Relaxed crystal structures

HoH2I (R-3m), relaxed in r2SCAN+rVV10:
{"group": "R-3m", "cell": {"a": 3.821, "c": 33.008}, "sites": [["Ho", "6c", 0, 0, 0.1194], ["H", "6c", 0, 0, 0.1857], ["H", "6c", 0, 0, 0.4572], ["I", "6c", 0, 0, 0.2792]]}

HoTeI (Pmmn), relaxed in r2SCAN+rVV10:
{"group": "Pmmn", "origin": 2, "cell": {"a": 4.298, "b": 6.066, "c": 8.655}, "sites": [["Ho", "2a", 0.25, 0.25, 0.134], ["Te", "2b", 0.25, 0.75, 0.1178], ["I", "2b", 0.25, 0.75, 0.6213]]}

DyHI2 (P63/mmc), relaxed in r2SCAN+rVV10:
{"group": "P6_3/mmc", "cell": {"a": 3.976, "c": 15.482}, "sites": [["Dy", "2b", 0, 0, 0.25], ["H", "2c", "1/3", "2/3", 0.25], ["I", "4f", "1/3", "2/3", 0.6138]]}
